Relaxed crystal structures

Ca6AuN3Br2 (P-3m1), relaxed in r2SCAN:
{"group": "P-3m1", "cell": {"a": 3.682, "c": 20.746}, "sites": [["Ca", "2c", 0, 0, 0.2271], ["Ca", "2d", "1/3", "2/3", 0.1095], ["Ca", "2d", "1/3", "2/3", 0.5586], ["Au", "1a", 0, 0, 0], ["N", "1b", 0, 0, 0.5], ["N", "2d", "1/3", "2/3", 0.8309], ["Br", "2d", "1/3", "2/3", 0.3343]]}

MgZnNBr (Pnma), relaxed in r2SCAN:
{"group": "Pnma", "cell": {"a": 6.447, "b": 5.853, "c": 8.003}, "sites": [["Mg", "4c", 0.1206, 0.25, 0.3332], ["Zn", "4a", 0, 0, 0], ["N", "4c", 0.4325, 0.25, 0.3699], ["Br", "4c", 0.4242, 0.25, 0.8784]]}

GeNBr (Pca21), relaxed in r2SCAN:
{"group": "Pca2_1", "cell": {"a": 5.799, "b": 8.737, "c": 5.148}, "sites": [["Ge", "4a", 0.4056, 0.0822, 0.2815], ["N", "4a", 0.3731, 0.0388, 0.6273], ["Br", "4a", 0.4975, 0.333, 0.2088]]}

ZnSi2N2Br4 (P21), relaxed in r2SCAN:
{"group": "P2_1", "cell": {"a": 5.573, "b": 4.924, "c": 14.939, "beta": 89.58}, "sites": [["Si", "2a", 0.4005, 0.2815, 0.0429], ["Si", "2a", 0.0978, 0.7815, 0.0429], ["N", "2a", 0.3707, 0.6244, 0.0183], ["N", "2a", 0.1286, 0.1244, 0.0183], ["Br", "2a", 0.4888, 0.2248, 0.1851], ["Br", "2a", 0.0038, 0.7245, 0.1851], ["Br", "2a", 0.0018, 0.2382, 0.3972], ["Br", "2a", 0.5027, 0.739, 0.3972], ["Zn", "2a", 0.25, 0.4889, 0.4997]]}

BeSi2N2Br4 (P21), relaxed in r2SCAN:
{"group": "P2_1", "cell": {"a": 5.455, "b": 4.889, "c": 14.573, "beta": 89.47}, "sites": [["Si", "2a", 0.4029, 0.2815, 0.0457], ["Si", "2a", 0.0948, 0.7815, 0.0457], ["N", "2a", 0.3723, 0.6251, 0.0207], ["N", "2a", 0.1267, 0.1251, 0.0207], ["Br", "2a", 0.4928, 0.2203, 0.191], ["Br", "2a", -0.0027, 0.7199, 0.1909], ["Br", "2a", 0.002, 0.2371, 0.4117], ["Br", "2a", 0.5026, 0.7378, 0.4117], ["Be", "2a", 0.2499, 0.4876, 0.4998]]}
